Relaxed crystal structures

Cs2Au (R-3m), relaxed in r2SCAN+rVV10:
{"group": "R-3m", "cell": {"a": 5.079, "c": 26}, "sites": [["Cs", "6c", 0, 0, 0.2573], ["Au", "3a", 0, 0, 0]]}

Ra2N (R-3m), relaxed in r2SCAN+rVV10:
{"group": "R-3m", "cell": {"a": 4.118, "c": 23.329}, "sites": [["Ra", "6c", 0, 0, 0.2672], ["N", "3a", 0, 0, 0]]}

HfTe2 (R-3m), relaxed in r2SCAN+rVV10:
{"group": "R-3m", "cell": {"a": 3.976, "c": 20.879}, "sites": [["Te", "6c", 0, 0, 0.2497], ["Hf", "3a", 0, 0, 0]]}
